Relaxed structures: P4/nmm TaMoN(001) on I4/mcm Co2B(110)

5 cells of TaMoN(001) on 3 of Co2B(110), with [110] along [001]; the film is strained by −2.3% and −4.0% in the plane and +2.4% along its normal. The learned potential PET-MAD placed the film on the substrate, for up to three pairs of terminations. DFT then relaxed up to 6 Å on each side of the interface, with the rest of the substrate held and the rest of the film rigid, and the same atoms of each slab alone.

The interface (24 B, 48 Co, 20 Mo, 20 N and 20 Ta atoms), relaxed in r2SCAN+rVV10:
132
Lattice="2.2117 3.6217 0 -10.002 3.6217 0 0 0 43.2" pbc="T T F"
Co -4.448 2.716 7.195
Co -0.377 2.716 7.195
Co -6.308 6.338 7.195
B 0.553 0.905 7.762
B -6.484 2.716 7.762
B -2.413 2.716 7.762
B 1.659 2.716 7.762
B -5.378 4.527 7.762
B -1.307 4.527 7.762
Co -1.483 0.905 8.329
Co -7.414 4.527 8.329
Co -3.342 4.527 8.329
Co -3.449 2.106 9.499
Co 0.622 2.106 9.499
Co -5.447 3.326 9.499
Co -1.376 3.326 9.499
Co -5.309 5.728 9.499
Co -7.307 6.948 9.499
Co -1.483 0.905 10.67
Co -7.414 4.527 10.67
Co -3.342 4.527 10.67
B 0.553 0.905 11.237
B -6.484 2.716 11.237
B -2.413 2.716 11.237
B 1.659 2.716 11.237
B -5.378 4.527 11.237
B -1.307 4.527 11.237
Co -4.448 2.716 11.803
Co -0.377 2.716 11.803
Co -6.308 6.338 11.803
Co -0.484 0.295 12.974
Co -2.482 1.516 12.974
Co -6.414 3.917 12.974
Co -2.343 3.917 12.974
Co -8.412 5.137 12.974
Co -4.341 5.137 12.974
Co -4.448 2.716 14.145
Co -0.377 2.716 14.145
Co -6.308 6.338 14.145
B 0.553 0.905 14.711
B -6.484 2.716 14.711
B -2.413 2.716 14.711
B 1.659 2.716 14.711
B -5.378 4.527 14.711
B -1.307 4.527 14.711
Co -1.485 0.907 15.269
Co -7.41 4.526 15.269
Co -3.342 4.527 15.28
Co 0.612 2.114 16.436
Co -7.295 6.94 16.436
Co -3.454 2.11 16.451
Co -5.44 3.322 16.452
Co -1.389 3.333 16.477
Co -5.294 5.721 16.476
Co -1.489 0.91 17.597
Co -7.405 4.522 17.597
Co -3.341 4.527 17.612
B -9.448 4.526 18.118
B -8.341 6.338 18.12
B -2.459 2.623 18.236
B -6.434 2.808 18.236
B -5.437 4.441 18.235
B -1.244 4.611 18.234
Co -0.412 2.737 18.788
Co -6.268 6.315 18.788
Co -4.447 2.715 18.871
Co -0.424 0.261 19.772
Co -2.368 3.932 19.809
Co -4.312 5.12 19.811
Co -8.468 5.171 19.771
Co -2.425 1.48 20.002
Co -6.467 3.951 20.002
Ta -4.447 2.714 21.619
N -3.341 4.525 21.728
N -2.66 1.626 21.981
N -6.234 3.803 21.981
N 0.232 2.342 22.174
Ta -1.525 3.417 22.207
Ta -5.157 5.634 22.208
N -6.914 6.708 22.173
Ta -0.892 0.542 22.346
Ta -8.002 4.886 22.346
Mo -3.341 4.525 24.037
Mo -2.749 1.673 24.189
Mo -6.144 3.755 24.189
Mo 0.188 2.369 24.323
Mo -6.869 6.681 24.323
Mo -0.907 0.552 25.813
Mo -4.447 2.714 25.793
Mo -1.607 3.464 25.779
Mo -7.987 4.876 25.812
Mo -5.075 5.586 25.779
Ta -2.668 1.627 27.67
Ta 0.218 2.352 27.67
Ta -6.226 3.8 27.67
Ta -3.341 4.525 27.67
Ta -6.9 6.698 27.67
N -0.888 0.541 28.028
N -4.447 2.714 28.028
N -1.562 3.438 28.028
N -8.005 4.887 28.028
N -5.12 5.611 28.028
N -2.668 1.628 29.969
N 0.217 2.352 29.969
N -6.226 3.801 29.969
N -3.341 4.525 29.969
N -6.9 6.698 29.969
Ta -0.889 0.541 30.325
Ta -4.448 2.714 30.325
Ta -1.562 3.438 30.325
Ta -8.006 4.887 30.325
Ta -5.121 5.611 30.325
Mo -2.672 1.626 32.173
Mo 0.213 2.35 32.173
Mo -6.231 3.799 32.173
Mo -3.346 4.523 32.173
Mo -6.904 6.696 32.173
Mo -0.894 0.54 33.729
Mo -4.452 2.713 33.729
Mo -1.567 3.437 33.729
Mo -8.011 4.886 33.729
Mo -5.125 5.61 33.729
Ta -2.669 1.626 35.619
Ta 0.217 2.35 35.619
Ta -6.227 3.799 35.619
Ta -3.342 4.523 35.619
Ta -6.9 6.696 35.619
N -0.89 0.538 35.985
N -4.448 2.711 35.985
N -1.563 3.436 35.985
N -8.007 4.884 35.985
N -5.122 5.609 35.985

The strained slab of P4/nmm TaMoN(001) alone (20 Mo, 20 N and 20 Ta atoms), relaxed in r2SCAN+rVV10:
60
Lattice="2.2117 3.6217 0 -10.002 3.6217 0 0 0 28" pbc="T T F"
N -2.67 1.627 6.984
N 0.215 2.351 6.984
N -6.229 3.8 6.984
N -3.344 4.524 6.984
N -6.902 6.698 6.984
Ta -0.891 0.54 7.383
Ta -4.45 2.714 7.383
Ta -1.565 3.438 7.383
Ta -8.008 4.887 7.383
Ta -5.123 5.611 7.383
Mo -2.67 1.627 9.243
Mo 0.215 2.351 9.243
Mo -6.229 3.8 9.243
Mo -3.344 4.524 9.243
Mo -6.902 6.697 9.243
Mo -0.891 0.54 10.807
Mo -4.45 2.714 10.807
Mo -1.565 3.438 10.807
Mo -8.008 4.886 10.807
Mo -5.123 5.611 10.807
Ta -2.671 1.627 12.672
Ta 0.215 2.351 12.672
Ta -6.229 3.8 12.672
Ta -3.344 4.524 12.672
Ta -6.902 6.697 12.672
N -0.891 0.54 13.03
N -4.45 2.713 13.03
N -1.565 3.438 13.03
N -8.008 4.887 13.03
N -5.123 5.611 13.03
N -2.671 1.627 14.97
N 0.214 2.352 14.97
N -6.229 3.801 14.97
N -3.344 4.525 14.97
N -6.903 6.698 14.97
Ta -0.892 0.54 15.327
Ta -4.451 2.713 15.327
Ta -1.566 3.438 15.327
Ta -8.009 4.886 15.327
Ta -5.124 5.611 15.327
Mo -2.676 1.625 17.175
Mo 0.21 2.349 17.175
Mo -6.234 3.798 17.175
Mo -3.349 4.523 17.175
Mo -6.907 6.696 17.175
Mo -0.896 0.539 18.731
Mo -4.455 2.712 18.731
Mo -1.57 3.437 18.731
Mo -8.014 4.886 18.731
Mo -5.128 5.61 18.731
Ta -2.671 1.625 20.621
Ta 0.214 2.35 20.621
Ta -6.23 3.799 20.621
Ta -3.345 4.523 20.621
Ta -6.903 6.696 20.621
N -0.893 0.538 20.987
N -4.451 2.711 20.987
N -1.566 3.435 20.987
N -8.01 4.884 20.987
N -5.125 5.608 20.987

The interface (24 B, 48 Co, 20 Mo, 20 N and 20 Ta atoms), relaxed in r2SCAN+rVV10:
132
Lattice="2.2117 3.6217 0 -10.002 3.6217 0 0 0 43.2" pbc="T T F"
Co -3.449 2.106 7.188
Co 0.622 2.106 7.188
Co -5.447 3.326 7.188
Co -1.376 3.326 7.188
Co -5.309 5.728 7.188
Co -7.307 6.948 7.188
Co -1.483 0.905 8.359
Co -7.414 4.527 8.359
Co -3.342 4.527 8.359
B 0.553 0.905 8.926
B -6.484 2.716 8.926
B -2.413 2.716 8.926
B 1.659 2.716 8.926
B -5.378 4.527 8.926
B -1.307 4.527 8.926
Co -4.448 2.716 9.492
Co -0.377 2.716 9.492
Co -6.308 6.338 9.492
Co -0.484 0.295 10.663
Co -2.482 1.516 10.663
Co -6.414 3.917 10.663
Co -2.343 3.917 10.663
Co -8.412 5.137 10.663
Co -4.341 5.137 10.663
Co -4.448 2.716 11.834
Co -0.377 2.716 11.834
Co -6.308 6.338 11.834
B 0.553 0.905 12.4
B -6.484 2.716 12.4
B -2.413 2.716 12.4
B 1.659 2.716 12.4
B -5.378 4.527 12.4
B -1.307 4.527 12.4
Co -1.483 0.905 12.967
Co -7.414 4.527 12.967
Co -3.342 4.527 12.967
Co -3.449 2.106 14.138
Co 0.622 2.106 14.138
Co -5.447 3.326 14.138
Co -1.376 3.326 14.138
Co -5.309 5.728 14.138
Co -7.307 6.948 14.138
Co -1.49 0.91 15.313
Co -7.414 4.528 15.304
Co -3.336 4.523 15.313
B 0.553 0.912 15.877
B -6.479 2.721 15.876
B -2.413 2.717 15.885
B 1.653 2.714 15.876
B -5.38 4.521 15.877
B -1.307 4.528 15.886
Co -6.308 6.339 16.416
Co -4.446 2.715 16.459
Co -0.38 2.719 16.459
Co -0.487 0.298 17.587
Co -2.497 1.526 17.634
Co -6.421 3.92 17.622
Co -2.33 3.909 17.633
Co -8.409 5.136 17.622
Co -4.34 5.137 17.586
Co -4.44 2.712 18.819
Co -0.387 2.723 18.819
Co -6.309 6.339 18.752
B -6.508 2.694 19.341
B -9.462 4.495 19.341
B -5.369 4.561 19.34
B -8.32 6.365 19.342
B -2.413 2.719 19.486
B -1.309 4.527 19.486
Co -1.498 0.916 19.824
Co -3.331 4.521 19.824
Co -7.415 4.529 19.878
Ta 0.687 2.068 21.468
Ta -5.52 3.371 21.469
Ta -6.313 6.342 21.479
N -7.418 4.531 21.875
N -0.227 0.137 22.083
N -4.608 5.303 22.083
N -3.851 2.353 22.174
N -0.982 3.086 22.174
Ta -2.078 1.269 22.313
Ta -2.756 4.17 22.313
Mo -7.418 4.531 23.919
Mo -0.124 0.071 24.129
Mo -4.711 5.368 24.128
Mo -3.93 2.401 24.285
Mo -0.904 3.039 24.286
Mo -2.06 1.257 25.793
Mo 0.855 1.964 25.804
Mo -5.689 3.476 25.804
Mo -2.775 4.183 25.793
Mo -6.312 6.342 25.851
Ta -0.302 0.184 27.685
Ta -3.86 2.358 27.685
Ta -0.975 3.082 27.685
Ta -7.419 4.531 27.685
Ta -4.533 5.255 27.685
N -2.081 1.271 28.043
N 0.804 1.996 28.043
N -5.639 3.444 28.043
N -2.754 4.168 28.043
N -6.313 6.342 28.043
N -0.302 0.185 29.983
N -3.86 2.358 29.983
N -0.975 3.083 29.983
N -7.419 4.531 29.983
N -4.534 5.256 29.983
Ta -2.082 1.271 30.34
Ta 0.804 1.995 30.34
Ta -5.64 3.444 30.34
Ta -2.755 4.168 30.34
Ta -6.313 6.342 30.34
Mo -0.306 0.183 32.187
Mo -3.865 2.356 32.187
Mo -0.98 3.08 32.187
Mo -7.423 4.529 32.187
Mo -4.538 5.253 32.187
Mo -2.086 1.27 33.744
Mo 0.799 1.995 33.744
Mo -5.644 3.443 33.744
Mo -2.759 4.168 33.744
Mo -6.318 6.341 33.744
Ta -0.302 0.183 35.633
Ta -3.861 2.356 35.633
Ta -0.976 3.081 35.633
Ta -7.42 4.529 35.633
Ta -4.534 5.253 35.633
N -2.082 1.268 36
N 0.803 1.993 36
N -5.641 3.442 36
N -2.756 4.166 36
N -6.314 6.339 36
